Relaxed surfaces of In3TeS3 (I-43m)

Miller indices refer to the conventional cell with roughly a = 11.1 Å. A slab's termination, or an adsorbate's site, needn't be the most stable one. Unless it was free, the lattice is the bulk crystal's, which may come from another functional.

A (100) slab with H added as an adsorbate (1 H, 24 In, 24 S and 8 Te atoms), relaxed in r2SCAN with the first 28 atoms held:
57
Lattice="11.1071 0 0 0 11.1071 0 0 0 22.6892" pbc="T T F"
Te 9.562 1.545 5.165
Te 1.545 9.562 5.165
In 4.183 4.183 5.316
In 6.924 6.924 5.316
S 4.433 1.314 6.029
S 1.314 4.433 6.029
S 9.793 6.674 6.029
S 6.674 9.793 6.029
In 6.991 1.353 6.166
In 9.754 4.116 6.166
In 1.353 6.991 6.166
In 4.116 9.754 6.166
S 7.05 4.057 6.343
S 4.057 7.05 6.343
S 4.157 4.157 8.497
S 6.95 6.95 8.497
Te 1.356 1.356 8.598
In 4.226 1.497 8.599
In 1.497 4.226 8.599
In 9.61 6.881 8.599
In 6.881 9.61 8.599
Te 9.752 9.752 8.598
S 6.801 1.368 8.827
In 6.877 4.23 8.792
S 9.739 4.306 8.827
S 1.368 6.801 8.827
In 4.23 6.877 8.792
S 4.306 9.739 8.827
S 4.177 1.259 11.39
In 1.326 1.35 11.392
S 1.254 4.191 11.419
S 9.844 6.943 11.391
In 9.727 9.741 11.393
S 6.923 9.847 11.421
In 1.335 6.943 11.54
In 4.148 9.772 11.54
In 7.031 1.351 11.585
In 9.753 4.054 11.587
Te 6.894 4.215 11.637
Te 4.207 6.901 11.611
S 9.695 1.412 11.696
S 1.399 9.711 11.659
S 1.452 1.414 13.873
S 9.698 9.661 13.877
In 4.154 1.422 14.025
In 1.426 4.122 14.045
In 9.689 6.953 14.03
In 6.976 9.683 14.05
S 6.798 1.079 14.201
S 10.031 4.313 14.201
S 1.143 7.002 14.156
S 4.109 9.967 14.156
In 1.479 9.623 14.269
In 9.724 1.38 14.881
Te 3.972 3.994 15.047
Te 7.116 7.137 15.05
H 1.149 9.966 15.921

A (100) slab with H added as an adsorbate (1 H, 24 In, 24 S and 8 Te atoms), relaxed in r2SCAN with the first 28 atoms held:
57
Lattice="11.1071 0 0 0 11.1071 0 0 0 22.6892" pbc="T T F"
Te 9.562 1.545 5.165
Te 1.545 9.562 5.165
In 4.183 4.183 5.316
In 6.924 6.924 5.316
S 4.433 1.314 6.029
S 1.314 4.433 6.029
S 9.793 6.674 6.029
S 6.674 9.793 6.029
In 6.991 1.353 6.166
In 9.754 4.116 6.166
In 1.353 6.991 6.166
In 4.116 9.754 6.166
S 7.05 4.057 6.343
S 4.057 7.05 6.343
S 4.157 4.157 8.497
S 6.95 6.95 8.497
Te 1.356 1.356 8.598
In 4.226 1.497 8.599
In 1.497 4.226 8.599
In 9.61 6.881 8.599
In 6.881 9.61 8.599
Te 9.752 9.752 8.598
S 6.801 1.368 8.827
In 6.877 4.23 8.792
S 9.739 4.306 8.827
S 1.368 6.801 8.827
In 4.23 6.877 8.792
S 4.306 9.739 8.827
In 1.355 1.346 11.396
S 4.167 1.27 11.395
S 1.287 4.184 11.407
S 9.881 6.913 11.424
S 6.935 9.851 11.408
In 1.379 7.054 11.53
In 9.76 9.769 11.451
In 7.036 1.334 11.571
In 9.798 4.083 11.583
Te 6.912 4.206 11.622
Te 4.249 6.903 11.586
In 4.05 9.783 11.571
S 1.362 9.703 11.724
S 9.701 1.388 11.758
S 1.449 1.509 13.878
In 9.148 6.868 13.903
In 4.175 1.416 14.038
In 1.53 4.17 14.024
S 9.546 9.441 13.978
In 6.8 9.704 14.04
S 6.835 1.127 14.178
S 10.066 4.469 14.229
S 1.434 6.843 14.213
S 4.157 9.994 14.175
H 2.748 7.142 14.278
In 9.663 1.436 14.771
In 1.253 9.849 14.882
Te 6.673 7.118 15.01
Te 4.031 3.921 15.162

A (100) slab (24 In, 24 S and 8 Te atoms), relaxed in r2SCAN with the first 28 atoms held:
56
Lattice="11.1071 0 0 0 11.1071 0 0 0 22.6892" pbc="T T F"
Te 9.562 1.545 5.165
Te 1.545 9.562 5.165
In 4.183 4.183 5.316
In 6.924 6.924 5.316
S 4.433 1.314 6.029
S 1.314 4.433 6.029
S 9.793 6.674 6.029
S 6.674 9.793 6.029
In 6.991 1.353 6.166
In 9.754 4.116 6.166
In 1.353 6.991 6.166
In 4.116 9.754 6.166
S 7.05 4.057 6.343
S 4.057 7.05 6.343
S 4.157 4.157 8.497
S 6.95 6.95 8.497
Te 1.356 1.356 8.598
In 4.226 1.497 8.599
In 1.497 4.226 8.599
In 9.61 6.881 8.599
In 6.881 9.61 8.599
Te 9.752 9.752 8.598
S 6.801 1.368 8.827
In 6.877 4.23 8.792
S 9.739 4.306 8.827
S 1.368 6.801 8.827
In 4.23 6.877 8.792
S 4.306 9.739 8.827
In 1.111 1.109 11.364
S 4.272 1.199 11.368
S 1.198 4.277 11.371
S 9.808 6.954 11.376
In 9.612 9.615 11.396
S 6.952 9.808 11.378
In 6.954 1.299 11.582
In 9.753 3.983 11.61
Te 6.905 4.196 11.594
Te 4.194 6.905 11.597
In 1.299 6.954 11.586
In 3.981 9.752 11.612
S 9.658 1.39 11.673
S 1.388 9.657 11.678
S 1.492 1.497 13.754
S 9.625 9.629 13.86
In 4.179 1.427 14.011
In 1.422 4.182 14.014
In 9.671 6.903 14.052
In 6.899 9.675 14.055
S 6.87 1.118 14.169
S 9.979 4.24 14.181
S 1.112 6.873 14.17
S 4.236 9.984 14.179
In 9.731 1.354 14.89
In 1.35 9.736 14.888
Te 3.96 3.964 15.085
Te 7.106 7.11 15.061

A (100) slab with OH added as an adsorbate (1 H, 24 In, 1 O, 24 S and 8 Te atoms), relaxed in r2SCAN with the first 28 atoms held:
58
Lattice="11.1071 0 0 0 11.1071 0 0 0 22.6892" pbc="T T F"
Te 9.562 1.545 5.165
Te 1.545 9.562 5.165
In 4.183 4.183 5.316
In 6.924 6.924 5.316
S 4.433 1.314 6.029
S 1.314 4.433 6.029
S 9.793 6.674 6.029
S 6.674 9.793 6.029
In 6.991 1.353 6.166
In 9.754 4.116 6.166
In 1.353 6.991 6.166
In 4.116 9.754 6.166
S 7.05 4.057 6.343
S 4.057 7.05 6.343
S 4.157 4.157 8.497
S 6.95 6.95 8.497
Te 1.356 1.356 8.598
In 4.226 1.497 8.599
In 1.497 4.226 8.599
In 9.61 6.881 8.599
In 6.881 9.61 8.599
Te 9.752 9.752 8.598
S 6.801 1.368 8.827
In 6.877 4.23 8.792
S 9.739 4.306 8.827
S 1.368 6.801 8.827
In 4.23 6.877 8.792
S 4.306 9.739 8.827
In 1.34 1.336 11.393
S 1.256 4.119 11.438
S 9.858 6.919 11.443
S 1.42 9.696 11.354
In 9.797 9.788 11.381
S 6.961 9.86 11.433
S 4.17 1.251 11.461
S 9.692 1.407 11.536
In 9.775 4.201 11.547
In 6.92 1.334 11.559
Te 6.899 4.2 11.62
Te 4.208 6.89 11.642
In 1.357 7.118 11.632
In 4.024 9.749 11.632
S 1.322 1.366 13.9
S 9.731 9.752 13.87
In 6.917 9.712 14.046
In 3.995 1.363 14.081
In 9.608 1.53 14.124
In 1.385 4.21 14.057
In 9.735 7.104 14.061
S 7.07 1.146 14.234
S 9.949 4.068 14.197
S 1.094 6.819 14.226
S 4.298 10.012 14.233
Te 3.931 3.895 15.11
Te 7.223 7.185 15.137
In 0.718 10.405 15.856
O 10.215 1.005 16.053
H 9.481 0.884 16.665

A (100) slab (24 In, 24 S and 8 Te atoms), relaxed in r2SCAN with the first 28 atoms held:
56
Lattice="11.1071 0 0 0 11.1071 0 0 0 22.6892" pbc="T T F"
Te 9.562 1.545 5.165
Te 1.545 9.562 5.165
In 4.183 4.183 5.316
In 6.924 6.924 5.316
S 4.433 1.314 6.029
S 1.314 4.433 6.029
S 9.793 6.674 6.029
S 6.674 9.793 6.029
In 6.991 1.353 6.166
In 9.754 4.116 6.166
In 1.353 6.991 6.166
In 4.116 9.754 6.166
S 7.05 4.057 6.343
S 4.057 7.05 6.343
S 4.157 4.157 8.497
S 6.95 6.95 8.497
Te 1.356 1.356 8.598
In 4.226 1.497 8.599
In 1.497 4.226 8.599
In 9.61 6.881 8.599
In 6.881 9.61 8.599
Te 9.752 9.752 8.598
S 6.801 1.368 8.827
In 6.877 4.23 8.792
S 9.739 4.306 8.827
S 1.368 6.801 8.827
In 4.23 6.877 8.792
S 4.306 9.739 8.827
In 1.349 1.33 11.399
S 4.17 1.255 11.371
S 1.251 4.183 11.372
S 9.868 6.919 11.37
In 9.816 9.794 11.396
S 6.91 9.868 11.368
In 7.073 1.329 11.595
In 9.785 4.055 11.594
Te 6.913 4.196 11.594
Te 4.2 6.911 11.594
In 1.332 7.05 11.596
In 4.074 9.785 11.593
S 9.712 1.4 11.672
S 1.404 9.707 11.672
S 9.617 9.621 13.841
S 1.483 1.485 13.852
In 4.197 1.438 14.031
In 1.435 4.193 14.034
In 9.675 6.911 14.028
In 6.912 9.676 14.027
S 6.867 1.123 14.167
S 9.988 4.237 14.168
S 1.122 6.868 14.167
S 4.238 9.991 14.166
In 9.738 1.37 14.914
In 1.369 9.738 14.884
Te 4.001 4.004 15.044
Te 7.11 7.111 15.037
